Relaxed point defects in Cu2ZnSiS4 (I-42m)

Each is one defect in a periodic cell, named by the atoms that it adds and removes. Nearby atoms may have rearranged, and its site needn't be the most stable one. Unless it was free, the lattice is the bulk crystal's, which may come from another functional.

One Cu vacancy (Cu15S32Si8Zn8), relaxed in r2SCAN:
63
Lattice="-10.4498 0 0 0 -10.4498 0 15.6747 15.6747 10.4839" pbc="T T T"
Zn 0.029 -10.384 0.04
Si -7.852 -7.87 0.018
Si -2.598 -7.805 0.018
Zn -0.029 -5.291 0.04
Zn -5.225 -5.226 0.003
Si -7.85 -2.612 0.004
Si -2.599 -2.613 0.004
Zn -5.225 0.002 0.003
S -1.362 -6.694 1.32
S -6.619 -6.615 1.285
S -3.821 -3.835 1.293
S 1.387 -3.846 1.287
S -6.629 -1.39 1.293
S -1.387 -1.379 1.287
S -3.831 1.39 1.285
S 1.362 1.469 1.32
Cu -2.578 -5.258 2.597
Cu 2.58 -5.259 2.645
Cu -5.225 -2.612 2.621
Cu 0 -2.612 2.621
Cu -2.58 0.034 2.645
Cu 2.578 0.033 2.597
Cu -5.225 2.612 2.621
S 4.002 -4.016 3.949
S -4.002 -1.208 3.949
S -1.144 1.251 3.922
S 1.144 3.974 3.922
S -1.222 -4.006 3.957
S 1.222 -1.218 3.957
S 3.992 1.225 3.955
S -3.992 4 3.955
Zn -2.611 -2.612 5.239
Zn 2.611 -2.613 5.239
Si -0.032 0.015 5.224
Si 5.226 0.013 5.238
Zn -2.547 2.583 5.202
Zn 2.547 2.642 5.202
Si 0.032 5.21 5.224
Si 5.224 5.212 5.238
S 1.217 1.207 6.53
S 6.455 1.234 6.518
S 3.994 3.991 6.518
S 9.233 4.018 6.53
S 6.438 6.441 6.528
S 1.224 6.452 6.534
S 4.012 9.233 6.528
S 9.226 9.223 6.534
Cu 5.225 2.612 7.863
Cu 10.45 2.612 7.852
Cu 2.614 5.222 7.859
Cu 7.834 5.223 7.867
Cu 5.225 7.837 7.874
Cu 10.45 7.837 7.863
Cu 2.615 10.452 7.867
Cu 7.835 10.453 7.859
S 6.603 3.843 9.208
S 11.846 3.826 9.198
S 3.819 6.62 9.196
S 9.065 6.614 9.192
S 6.631 9.055 9.196
S 11.835 9.061 9.192
S 3.847 11.832 9.208
S 9.054 11.849 9.198
